Relaxed structures from a DFT study of H at the asymmetric 52.2° grain boundary (3 -4 0)/(2 -11 10) (Σ75) in bcc W

They can include metastable forms and reference structures, such as a clean host or a free molecule. Learned potentials proposed many of the starting structures, and made any amorphous part.

A form of the boundary (H8W292), relaxed in r2SCAN:
300
Lattice="9.507 0 -0.0096 -3.169 15.8449 0.0014 1.7262 1.9298 31.4961" pbc="T T T"
W 0.807 6.816 0.16
W 3.971 6.817 0.159
W 7.143 6.816 0.16
W -0.766 4.595 0.465
W 2.401 4.595 0.464
W 5.572 4.596 0.466
W 0.812 2.364 0.764
W 3.984 2.368 0.764
W 7.148 2.365 0.767
W 2.378 0.159 1.113
W 5.539 0.156 1.122
W 8.706 0.157 1.115
W -2.407 13.8 1.44
W 0.762 13.802 1.443
W 3.926 13.795 1.446
W -0.833 11.574 1.746
W 2.34 11.573 1.757
W 5.506 11.576 1.75
W 0.785 9.335 2.052
W 3.951 9.338 2.064
W 7.105 9.337 2.051
W -0.763 7.12 2.393
W 2.404 7.121 2.402
W 5.571 7.13 2.396
W 0.84 4.92 2.671
W 4.009 4.929 2.672
W 7.179 4.925 2.676
W 2.418 2.686 2.953
W 5.586 2.687 2.962
W 8.742 2.685 2.957
W 0.762 0.461 3.339
W 3.942 0.463 3.377
W 7.09 0.456 3.36
W -0.853 14.133 3.676
W 2.307 14.141 3.701
W 5.479 14.123 3.669
W 0.717 11.918 3.929
W 3.888 11.904 3.95
W 7.052 11.918 3.937
W -0.836 9.635 4.203
W 2.388 9.625 4.26
W 5.509 9.649 4.267
W 0.859 7.399 4.677
W 4.019 7.415 4.666
W 7.202 7.409 4.653
W -0.677 5.22 4.916
W 2.488 5.222 4.918
W 5.663 5.25 4.9
W 0.901 2.992 5.06
W 4.08 3.008 5.07
W 7.215 2.991 5.092
W 8.616 0.744 5.562
W 2.271 0.782 5.608
W 5.423 0.764 5.79
W 3.763 14.433 5.991
W 0.609 14.466 6.031
W 6.981 14.486 5.988
W 2.195 12.194 6.099
W -0.969 12.259 6.116
W 5.376 12.275 6.116
W 0.67 9.951 6.215
W 7.065 9.951 6.33
W 3.941 9.959 6.461
W -0.62 7.706 7.048
W 5.722 7.728 6.951
W 2.727 3.025 7.172
W 8.981 3.034 7.15
W 1.032 5.307 7.182
W 4.232 5.404 7.154
W 7.416 5.484 7.196
W 2.548 7.559 7.157
W 5.871 3.295 7.266
H 8.361 1.266 7.447
H 4.172 8.491 7.805
W 1.901 10.012 8.331
W -0.85 10.63 8.364
W 6.028 11.319 8.413
W 3.441 12.218 8.397
W 0.728 12.864 8.43
W -1.921 13.561 8.444
H 8.185 8.721 8.537
W 4.981 14.4 8.453
W 2.275 15.116 8.516
W -0.388 15.892 8.537
W 9.656 0.784 8.765
H 6.177 8.182 8.842
W 6.92 1.485 8.991
W 4.236 2.183 9.188
W 1.465 3.069 9.363
W 8.357 3.871 9.441
W 5.72 4.537 9.532
W 3.053 5.265 9.515
W 0.445 6.077 9.635
W 7.339 6.747 9.697
W 4.713 7.435 9.774
W 2.168 8.148 10.091
W -0.419 8.885 10.209
W 6.429 9.639 10.313
W 3.837 10.401 10.394
W 1.191 11.19 10.554
W -1.446 11.904 10.61
W 5.419 12.658 10.649
W 2.773 13.414 10.721
W 0.114 14.134 10.772
W 6.984 14.866 10.85
W 4.331 15.602 10.96
W 1.655 16.3 11.091
W 2.166 1.202 11.218
W 9.016 1.946 11.339
W 6.361 2.681 11.453
W 3.694 3.425 11.58
W 1.047 4.19 11.705
W 7.909 4.933 11.797
W 5.265 5.671 11.87
W 2.647 6.378 12.01
W 0.021 7.118 12.146
W 6.902 7.852 12.222
W 4.273 8.596 12.33
W 1.651 9.35 12.481
W -0.98 10.1 12.582
W 5.905 10.836 12.662
W 3.279 11.591 12.76
W 0.627 12.346 12.87
W 7.489 13.086 12.951
W 4.849 13.817 13.038
W 2.2 14.55 13.138
W -0.451 15.287 13.235
W 6.408 16.018 13.335
W 6.921 0.902 13.449
W 4.274 1.642 13.562
W 1.617 2.375 13.679
W 8.475 3.112 13.787
W 5.832 3.853 13.897
W 3.194 4.591 14.004
W 0.548 5.33 14.12
W 7.411 6.071 14.223
W 4.783 6.811 14.319
W 2.155 7.553 14.444
W -0.48 8.294 14.549
W 6.389 9.042 14.648
W 3.769 9.79 14.751
W 1.134 10.538 14.867
W 7.999 11.28 14.967
W 5.36 12.025 15.07
W 2.726 12.763 15.173
W 0.082 13.503 15.274
W 6.943 14.24 15.377
W 4.299 14.975 15.481
W 1.653 15.707 15.588
W -0.994 16.441 15.695
W 9.027 1.33 15.803
W 6.38 2.065 15.91
W 3.734 2.796 16.017
W 1.089 3.531 16.121
W 7.95 4.268 16.224
W 5.307 5.008 16.325
W 2.672 5.746 16.428
W 0.033 6.491 16.531
W 6.899 7.233 16.631
W 4.264 7.981 16.747
W 1.643 8.729 16.85
W 8.512 9.477 16.949
W 5.877 10.218 17.054
W 3.25 10.96 17.179
W 0.622 11.701 17.275
W 7.484 12.441 17.378
W 4.839 13.18 17.494
W 2.201 13.918 17.601
W -0.442 14.659 17.711
W 6.416 15.396 17.819
W 3.758 16.129 17.936
W 1.111 16.869 18.049
W 1.625 1.754 18.163
W 8.484 2.484 18.263
W 5.833 3.221 18.36
W 3.184 3.955 18.46
W 0.544 4.685 18.547
W 7.406 5.425 18.628
W 4.754 6.18 18.738
W 2.127 6.935 18.836
W 9.012 7.671 18.916
W 6.382 8.421 19.017
W 3.76 9.175 19.168
W 1.13 9.919 19.276
W 8.012 10.653 19.352
W 5.385 11.393 19.488
W 2.768 12.1 19.628
W 0.124 12.838 19.701
W 6.986 13.581 19.793
W 4.338 14.346 19.918
W 1.672 15.09 20.045
W -0.984 15.825 20.159
W 5.866 16.569 20.28
W 6.378 1.471 20.407
W 3.702 2.169 20.538
W 1.049 2.905 20.648
W 7.918 3.637 20.726
W 5.26 4.357 20.777
W 2.613 5.114 20.849
W 9.479 5.867 20.888
W 6.842 6.582 20.944
W 4.195 7.37 21.104
W 1.603 8.132 21.185
W 8.452 8.886 21.289
W 5.864 9.623 21.407
W 3.319 10.336 21.724
W 0.694 11.024 21.801
W 7.588 11.694 21.863
W 4.98 12.506 21.983
W 2.313 13.234 21.966
W -0.324 13.9 22.057
W 6.567 14.702 22.135
W 3.796 15.588 22.31
W 1.113 16.287 22.507
H 1.856 9.589 22.656
W -1.623 16.987 22.733
W 8.42 1.879 22.961
W 5.758 2.655 22.982
W 3.052 3.371 23.045
H -0.152 9.05 22.96
W 9.953 4.21 23.054
W 7.304 4.907 23.068
W 4.592 5.553 23.101
W 2.005 6.453 23.085
W 8.883 7.141 23.134
W 6.132 7.759 23.167
H 3.86 9.28 23.693
H -0.329 16.506 24.051
W 2.162 14.477 24.232
W 5.484 10.212 24.341
W 0.617 12.287 24.302
W 3.8 12.367 24.344
W 7.001 12.464 24.316
W -0.948 14.737 24.348
W 5.306 14.746 24.326
W 8.653 10.065 24.45
W 2.311 10.043 24.547
W 4.091 7.813 25.037
W 0.967 7.82 25.168
W 7.363 7.82 25.283
W 2.656 5.496 25.382
W 9.001 5.512 25.382
W 5.838 5.577 25.399
W 4.27 3.338 25.507
W 7.424 3.305 25.467
W 10.558 3.285 25.501
W 2.61 17.007 25.708
W -0.583 17.027 25.936
W 5.762 16.989 25.89
W 0.817 14.78 26.406
W 3.953 14.763 26.428
W 7.131 14.779 26.438
W 2.37 12.522 26.598
W 5.544 12.55 26.58
W 8.71 12.551 26.582
W 0.831 10.362 26.845
W 4.014 10.356 26.832
W 7.174 10.372 26.821
W 2.523 8.122 27.231
W 5.644 8.146 27.238
W 8.868 8.136 27.295
W 4.144 5.867 27.548
W 0.981 5.853 27.561
W 7.316 5.853 27.569
W 2.554 3.648 27.829
W 5.726 3.63 27.797
W 8.886 3.639 27.822
W 0.942 17.315 28.138
W 4.09 17.308 28.121
W 7.27 17.31 28.159
W -0.71 15.087 28.541
W 2.446 15.085 28.536
W 5.615 15.086 28.545
W 0.853 12.846 28.822
W 4.024 12.843 28.826
W 7.192 12.851 28.827
W 2.462 10.641 29.102
W 5.629 10.651 29.096
W 8.796 10.651 29.105
W 0.927 8.434 29.447
W 4.082 8.433 29.434
W 7.248 8.436 29.446
W 2.527 6.195 29.748
W 5.693 6.199 29.741
W 8.866 6.197 29.752
W 4.106 3.976 30.052
W 7.27 3.969 30.055
W 10.44 3.971 30.058
W -0.673 17.614 30.383
W 2.494 17.615 30.376
W 5.654 17.612 30.385
W 0.885 15.406 30.731
W 4.048 15.404 30.733
W 7.221 15.407 30.733
W 2.461 13.176 31.032
W 5.631 13.176 31.034
W 8.798 13.176 31.033
W 0.89 10.955 31.338
W 4.061 10.954 31.339
W 7.225 10.955 31.338

A form of the boundary (H8W292), relaxed in r2SCAN:
300
Lattice="9.507 0 -0.005 -3.169 15.8449 -0.0082 1.7379 1.8636 31.4973" pbc="T T T"
W 0.811 6.813 0.156
W 3.974 6.817 0.155
W 7.147 6.818 0.153
W -0.756 4.593 0.454
W 2.409 4.593 0.452
W 5.579 4.596 0.454
W 0.82 2.361 0.76
W 3.99 2.367 0.75
W 7.156 2.366 0.755
W 2.377 0.157 1.114
W 5.537 0.157 1.121
W 8.703 0.155 1.124
W -2.418 13.804 1.454
W 0.755 13.801 1.458
W 3.918 13.796 1.457
W -0.842 11.575 1.751
W 2.334 11.573 1.767
W 5.497 11.581 1.76
W 0.786 9.331 2.054
W 3.95 9.336 2.065
W 7.103 9.336 2.054
W -0.755 7.117 2.392
W 2.408 7.117 2.398
W 5.575 7.129 2.392
W 0.855 4.916 2.661
W 4.021 4.928 2.657
W 7.194 4.935 2.654
W 2.424 2.682 2.932
W 5.601 2.686 2.933
W 8.754 2.68 2.942
W 0.749 0.456 3.359
W 3.938 0.462 3.395
W 7.082 0.47 3.358
W -0.87 14.131 3.685
W 2.284 14.138 3.71
W 5.46 14.136 3.691
W 0.704 11.904 3.935
W 7.035 11.917 3.943
W 3.876 11.898 3.957
W -0.837 9.629 4.2
W 2.392 9.611 4.26
W 5.507 9.643 4.267
W 0.872 7.388 4.676
W 4.032 7.403 4.664
W 7.213 7.397 4.651
W -0.656 5.208 4.908
W 2.51 5.211 4.913
W 5.683 5.237 4.892
W 0.93 2.989 5.044
W 4.112 2.994 5.026
W 7.261 3.02 5.053
H 6.675 0.428 5.545
W 2.249 0.767 5.601
W 8.573 0.746 5.676
W 3.688 14.431 6.041
W 6.952 14.485 6.011
W -0.991 12.223 6.119
W 2.181 12.163 6.108
W 5.358 12.276 6.125
W 0.566 14.395 6.076
W 0.669 9.927 6.212
W 7.063 9.927 6.326
W 5.001 0.878 6.532
W 3.945 9.942 6.464
W 5.732 7.702 6.944
W -0.6 7.679 7.046
W 9.051 2.977 7.146
W 4.258 5.368 7.146
W 2.792 3.019 7.156
W 5.958 3.256 7.236
W 1.054 5.272 7.174
W 7.45 5.475 7.201
W 2.564 7.525 7.169
H 4.182 8.461 7.802
W 1.898 9.975 8.331
W -0.848 10.595 8.361
W 6.025 11.283 8.407
W 3.442 12.19 8.406
W 0.726 12.824 8.447
W -1.915 13.526 8.448
W 4.981 14.379 8.446
H 8.195 8.688 8.537
W 2.273 15.067 8.595
W -0.391 15.856 8.578
W 9.635 0.753 8.727
H 6.186 8.145 8.842
W 6.978 1.435 8.973
W 4.264 2.142 9.197
W 1.502 3.012 9.351
W 8.383 3.824 9.421
W 5.742 4.49 9.523
W 3.072 5.212 9.508
W 0.464 6.037 9.63
W 7.354 6.706 9.696
W 4.725 7.392 9.768
W 2.182 8.106 10.087
W -0.409 8.846 10.206
W 6.437 9.601 10.31
W 3.845 10.358 10.394
W 1.198 11.146 10.558
W -1.44 11.866 10.611
W 5.429 12.616 10.651
W 2.781 13.367 10.739
W 0.118 14.096 10.788
W 6.985 14.827 10.844
W 4.345 15.558 10.969
W 1.674 16.266 11.102
W 2.177 1.161 11.224
W 9.034 1.906 11.332
W 6.38 2.644 11.451
W 3.714 3.387 11.581
W 1.064 4.148 11.697
W 7.928 4.89 11.787
W 5.281 5.629 11.864
W 2.661 6.337 12.007
W 0.034 7.077 12.142
W 6.915 7.813 12.22
W 4.286 8.554 12.33
W 1.661 9.308 12.481
W -0.97 10.059 12.583
W 5.915 10.796 12.663
W 3.29 11.547 12.765
W 0.634 12.302 12.876
W 7.498 13.045 12.956
W 4.861 13.776 13.041
W 2.21 14.506 13.149
W -0.441 15.248 13.235
W 6.419 15.977 13.337
W 6.937 0.862 13.448
W 4.289 1.603 13.567
W 1.632 2.334 13.676
W 8.491 3.072 13.783
W 5.849 3.812 13.893
W 3.209 4.55 14.002
W 0.563 5.289 14.115
W 7.426 6.029 14.219
W 4.798 6.771 14.317
W 2.17 7.512 14.444
W -0.466 8.252 14.548
W 6.402 9.001 14.649
W 3.781 9.748 14.753
W 1.145 10.495 14.87
W 8.009 11.238 14.97
W 5.373 11.982 15.074
W 2.737 12.72 15.176
W 0.092 13.46 15.281
W 6.956 14.198 15.379
W 4.311 14.933 15.485
W 1.663 15.665 15.59
W -0.982 16.4 15.698
W 9.042 1.289 15.801
W 6.396 2.024 15.909
W 3.748 2.756 16.014
W 1.104 3.49 16.121
W 7.967 4.228 16.219
W 5.322 4.968 16.323
W 2.686 5.707 16.425
W 0.05 6.451 16.529
W 6.914 7.193 16.63
W 4.278 7.941 16.747
W 1.657 8.688 16.851
W 8.525 9.436 16.951
W 5.889 10.176 17.056
W 3.261 10.918 17.182
W 0.633 11.66 17.28
W 7.496 12.4 17.384
W 4.851 13.138 17.498
W 2.21 13.877 17.607
W -0.432 14.616 17.716
W 6.427 15.355 17.823
W 3.77 16.086 17.933
W 1.123 16.827 18.052
W 1.64 1.712 18.162
W 8.5 2.441 18.264
W 5.849 3.183 18.35
W 3.198 3.913 18.459
W 0.561 4.644 18.544
W 7.425 5.386 18.624
W 4.77 6.141 18.735
W 2.144 6.893 18.837
W 9.029 7.63 18.917
W 6.398 8.381 19.018
W 3.773 9.135 19.17
W 1.144 9.876 19.28
W 8.025 10.612 19.357
W 5.398 11.352 19.492
W 2.778 12.06 19.635
W 0.131 12.799 19.712
W 6.995 13.541 19.803
W 4.345 14.301 19.918
W 1.679 15.044 20.049
W -0.975 15.782 20.167
W 5.883 16.528 20.275
W 6.386 1.423 20.398
W 3.714 2.131 20.53
W 1.074 2.862 20.655
W 7.941 3.593 20.711
W 5.278 4.322 20.76
W 2.63 5.073 20.848
W 9.499 5.823 20.888
W 6.861 6.543 20.941
W 4.214 7.331 21.105
W 1.622 8.087 21.189
W 8.468 8.843 21.293
W 5.877 9.583 21.412
W 3.334 10.296 21.731
W 0.705 10.983 21.803
W 7.595 11.652 21.87
W 4.987 12.477 21.992
W 2.318 13.199 21.977
W -0.324 13.865 22.078
W 6.557 14.677 22.148
W 3.795 15.547 22.303
W 1.081 16.253 22.526
H 1.873 9.544 22.657
W -1.576 16.936 22.772
W 8.45 1.833 22.922
W 5.787 2.621 22.905
H -0.136 9.001 22.962
W 3.078 3.309 23.053
W 9.974 4.163 23.051
W 7.333 4.865 23.052
W 4.617 5.498 23.093
W 2.034 6.406 23.093
W 8.907 7.094 23.138
W 6.162 7.714 23.169
H 3.877 9.228 23.697
W 5.496 10.163 24.33
W 0.609 12.214 24.298
W 7.006 12.417 24.325
W 2.101 14.433 24.263
W 5.267 14.67 24.343
W 3.802 12.321 24.353
W -0.992 14.712 24.354
W 8.66 10.01 24.454
W 2.327 9.986 24.555
W 4.115 7.746 25.036
W 3.059 16.811 24.967
W 0.996 7.762 25.173
W 7.39 7.762 25.287
W 7.493 3.294 25.423
W 2.702 5.413 25.374
W 5.878 5.526 25.391
W 9.051 5.466 25.38
W 1.107 3.204 25.488
W 4.371 3.258 25.458
W -0.514 16.943 25.824
W 5.81 16.922 25.898
H 1.384 17.26 25.955
W 0.798 14.668 26.446
W 3.948 14.695 26.474
W 7.129 14.7 26.456
W 2.376 12.452 26.607
W 5.55 12.478 26.587
W 8.715 12.48 26.591
W 0.846 10.292 26.848
W 4.027 10.286 26.836
W 7.187 10.301 26.824
W 2.553 8.046 27.232
W 5.667 8.078 27.239
W 8.896 8.06 27.3
W 4.183 5.79 27.542
W 1.024 5.771 27.556
W 7.355 5.784 27.565
W 2.6 3.553 27.808
W 5.775 3.55 27.789
W 8.929 3.558 27.815
W 0.977 17.219 28.141
W 4.121 17.226 28.105
W 7.311 17.233 28.141
W -0.695 15.009 28.557
W 2.458 15.002 28.567
W 5.635 15.007 28.568
W 0.866 12.754 28.846
W 4.038 12.761 28.842
W 7.205 12.773 28.838
W 2.484 10.56 29.107
W 5.651 10.572 29.101
W 8.814 10.571 29.108
W 0.956 8.353 29.446
W 4.109 8.352 29.434
W 7.273 8.357 29.446
W 2.562 6.108 29.74
W 5.725 6.116 29.733
W 8.901 6.113 29.748
W 4.141 3.893 30.042
W 7.304 3.888 30.041
W 10.477 3.885 30.046
W -0.644 17.534 30.376
W 2.523 17.532 30.378
W 5.682 17.532 30.386
W 0.903 15.322 30.744
W 4.069 15.322 30.749
W 7.24 15.328 30.74
W 2.48 13.093 31.045
W 5.65 13.096 31.047
W 8.815 13.096 31.045
W 0.912 10.87 31.347
W 4.085 10.872 31.344
W 7.248 10.876 31.343

A form of the boundary (H8W292), relaxed in r2SCAN:
300
Lattice="9.507 0 -0.0113 -3.169 15.8449 0.0061 1.7347 1.9182 31.4875" pbc="T T T"
W 0.808 6.815 0.16
W 3.972 6.816 0.159
W 7.143 6.816 0.16
W -0.765 4.593 0.467
W 2.402 4.595 0.462
W 5.572 4.595 0.466
W 0.811 2.364 0.765
W 3.984 2.366 0.764
W 7.148 2.365 0.768
W 2.376 0.159 1.11
W 5.542 0.156 1.125
W 8.705 0.157 1.117
W -2.41 13.8 1.44
W 0.761 13.803 1.442
W 3.927 13.797 1.449
W -0.834 11.573 1.743
W 2.339 11.573 1.756
W 5.504 11.579 1.752
W 7.105 9.337 2.05
W 0.785 9.335 2.051
W 3.951 9.339 2.063
W -0.762 7.121 2.393
W 2.404 7.121 2.4
W 5.571 7.13 2.395
W 0.842 4.919 2.672
W 4.01 4.927 2.673
W 7.18 4.926 2.673
W 2.42 2.687 2.946
W 5.587 2.686 2.964
W 8.738 2.678 2.967
W 0.755 0.461 3.34
W 3.944 0.463 3.368
W 7.093 0.459 3.376
W -0.855 14.126 3.667
W 2.307 14.139 3.699
W 5.476 14.138 3.684
W 0.715 11.918 3.926
W 3.887 11.903 3.949
W 7.05 11.918 3.935
W -0.837 9.637 4.2
W 2.39 9.624 4.259
W 5.51 9.65 4.267
W 0.86 7.399 4.676
W 4.02 7.417 4.664
W 7.203 7.409 4.651
W -0.676 5.219 4.915
W 2.491 5.225 4.913
W 5.666 5.249 4.898
W 0.903 2.991 5.054
W 4.08 3.009 5.073
W 7.222 2.996 5.098
W 2.292 0.77 5.537
W 8.565 0.753 5.686
W 5.423 0.758 5.79
W 3.753 14.425 6
W 0.611 14.455 6.025
W 6.968 14.487 5.986
W 2.194 12.187 6.097
W -0.972 12.259 6.115
W 5.376 12.275 6.116
W 0.668 9.95 6.212
W 7.065 9.95 6.329
W 3.942 9.959 6.462
W 5.727 7.728 6.949
W -0.619 7.707 7.046
W 9.006 3.017 7.154
W 2.711 3.069 7.176
W 1.036 5.31 7.177
W 4.235 5.407 7.152
W 7.419 5.487 7.195
W 2.552 7.56 7.155
H 2.013 1.243 7.328
W 5.879 3.286 7.258
H 4.177 8.487 7.804
W 1.897 10.013 8.329
W -0.848 10.633 8.362
W 6.027 11.32 8.411
W 3.442 12.219 8.395
W 0.729 12.87 8.428
W -1.92 13.563 8.445
W 4.983 14.418 8.436
H 8.187 8.725 8.533
W 2.267 15.117 8.518
W -0.381 15.887 8.557
W 9.605 0.795 8.738
H 6.181 8.182 8.84
W 6.947 1.464 8.944
W 4.258 2.196 9.187
W 1.462 3.074 9.373
W 8.358 3.861 9.429
W 5.725 4.532 9.527
W 3.058 5.264 9.514
W 0.449 6.076 9.632
W 7.343 6.744 9.693
W 4.716 7.433 9.769
W 2.171 8.148 10.087
W -0.418 8.884 10.205
W 6.43 9.638 10.309
W 3.839 10.401 10.39
W 1.194 11.187 10.552
W -1.446 11.902 10.607
W 5.421 12.657 10.647
W 2.776 13.413 10.718
W 0.115 14.127 10.779
W 6.98 14.869 10.84
W 4.331 15.603 10.95
W 1.659 16.299 11.081
W 2.17 1.2 11.215
W 9.015 1.944 11.329
W 6.363 2.68 11.448
W 3.696 3.425 11.577
W 1.049 4.19 11.704
W 7.911 4.93 11.79
W 5.267 5.671 11.865
W 2.649 6.378 12.008
W 0.022 7.116 12.141
W 6.904 7.851 12.218
W 4.275 8.595 12.326
W 1.652 9.349 12.477
W -0.979 10.099 12.578
W 5.906 10.836 12.658
W 3.281 11.59 12.756
W 0.627 12.345 12.867
W 7.489 13.085 12.948
W 4.85 13.817 13.033
W 2.202 14.548 13.135
W -0.45 15.287 13.23
W 6.408 16.017 13.328
W 6.923 0.901 13.442
W 4.277 1.64 13.558
W 1.617 2.374 13.675
W 8.476 3.111 13.781
W 5.833 3.85 13.891
W 3.196 4.589 14
W 0.549 5.329 14.117
W 7.412 6.068 14.218
W 4.785 6.809 14.315
W 2.157 7.551 14.441
W -0.478 8.292 14.544
W 6.391 9.04 14.644
W 3.77 9.788 14.747
W 1.135 10.536 14.863
W 8 11.279 14.962
W 5.362 12.023 15.066
W 2.726 12.762 15.167
W 0.083 13.502 15.271
W 6.945 14.239 15.372
W 4.3 14.973 15.477
W 1.654 15.706 15.583
W -0.993 16.439 15.691
W 9.028 1.328 15.798
W 6.382 2.062 15.906
W 3.735 2.795 16.013
W 1.09 3.529 16.117
W 7.952 4.266 16.218
W 5.309 5.005 16.322
W 2.673 5.745 16.423
W 0.035 6.489 16.527
W 6.9 7.232 16.626
W 4.266 7.98 16.742
W 1.644 8.727 16.845
W 8.514 9.475 16.945
W 5.878 10.217 17.048
W 3.25 10.959 17.175
W 0.623 11.699 17.271
W 7.486 12.439 17.372
W 4.839 13.179 17.489
W 2.202 13.917 17.599
W -0.441 14.657 17.708
W 6.418 15.394 17.815
W 3.758 16.128 17.931
W 1.112 16.866 18.047
W 1.627 1.751 18.161
W 8.485 2.481 18.259
W 5.833 3.22 18.354
W 3.185 3.951 18.456
W 0.546 4.683 18.541
W 7.408 5.423 18.623
W 4.754 6.178 18.733
W 2.129 6.932 18.831
W 9.014 7.669 18.911
W 6.383 8.418 19.012
W 3.76 9.173 19.163
W 1.131 9.917 19.271
W 8.013 10.652 19.348
W 5.386 11.39 19.481
W 2.768 12.097 19.624
W 0.124 12.837 19.699
W 6.987 13.578 19.785
W 4.339 14.343 19.912
W 1.672 15.088 20.041
W -0.98 15.824 20.161
W 5.865 16.567 20.274
W 6.376 1.468 20.408
W 3.704 2.165 20.539
W 1.055 2.899 20.649
W 7.92 3.641 20.71
W 5.259 4.355 20.772
W 2.614 5.111 20.842
W 9.481 5.865 20.882
W 6.841 6.58 20.938
W 4.196 7.367 21.099
W 1.605 8.13 21.181
W 8.453 8.884 21.284
W 5.864 9.62 21.403
W 3.319 10.334 21.72
W 0.692 11.024 21.796
W 7.587 11.692 21.857
W 4.977 12.503 21.975
W 2.31 13.235 21.962
W -0.323 13.907 22.061
W 6.573 14.693 22.117
W 3.777 15.572 22.303
W 1.088 16.304 22.546
H 1.854 9.586 22.649
W -1.57 16.972 22.751
W 8.416 1.881 22.932
W 5.768 2.651 22.972
W 9.955 4.205 23.045
H -0.152 9.043 22.956
W 3.053 3.35 23.053
W 7.306 4.898 23.061
W 4.593 5.549 23.094
W 2.008 6.448 23.079
W 8.884 7.135 23.127
W 6.139 7.755 23.161
H 3.858 9.28 23.685
W 2.156 14.482 24.231
H 6.022 16.525 24.161
W 5.483 10.208 24.334
W 0.617 12.281 24.294
W 3.8 12.361 24.338
W 6.999 12.458 24.312
W 5.324 14.699 24.313
W -0.971 14.751 24.336
W 8.654 10.06 24.443
W 2.308 10.04 24.54
W 4.093 7.809 25.028
W 0.97 7.818 25.16
W 7.367 7.818 25.277
W 2.659 5.493 25.373
W 9.008 5.509 25.375
W 5.841 5.58 25.392
W 1.068 3.281 25.504
W 4.282 3.342 25.489
W 7.424 3.313 25.464
W 2.612 17.01 25.699
W -0.529 17.015 25.803
W 5.743 16.998 25.952
W 0.813 14.771 26.391
W 3.955 14.759 26.416
W 7.133 14.777 26.435
W 2.37 12.519 26.592
W 5.545 12.542 26.576
W 8.711 12.549 26.574
W 0.832 10.359 26.838
W 4.015 10.351 26.825
W 7.175 10.369 26.814
W 2.526 8.118 27.222
W 5.646 8.144 27.231
W 8.872 8.131 27.289
W 4.148 5.865 27.54
W 0.985 5.85 27.554
W 7.32 5.85 27.563
W 2.559 3.63 27.805
W 5.728 3.628 27.79
W 8.891 3.641 27.822
W 0.942 17.309 28.113
W 4.091 17.305 28.122
W 7.28 17.307 28.149
W -0.703 15.09 28.523
W 2.449 15.082 28.525
W 5.615 15.081 28.543
W 0.855 12.842 28.816
W 4.025 12.84 28.817
W 7.194 12.849 28.818
W 2.464 10.637 29.094
W 5.631 10.647 29.089
W 8.797 10.647 29.097
W 0.93 8.431 29.439
W 4.084 8.429 29.426
W 7.25 8.433 29.438
W 2.531 6.189 29.737
W 5.696 6.195 29.733
W 8.87 6.194 29.746
W 4.109 3.971 30.04
W 7.274 3.965 30.048
W 10.445 3.967 30.049
W -0.67 17.611 30.372
W 2.493 17.612 30.364
W 5.659 17.609 30.379
W 0.887 15.402 30.721
W 4.051 15.401 30.725
W 7.224 15.403 30.725
W 2.463 13.173 31.023
W 5.633 13.173 31.027
W 8.8 13.175 31.022
W 0.892 10.952 31.33
W 4.064 10.952 31.33
W 7.227 10.953 31.329
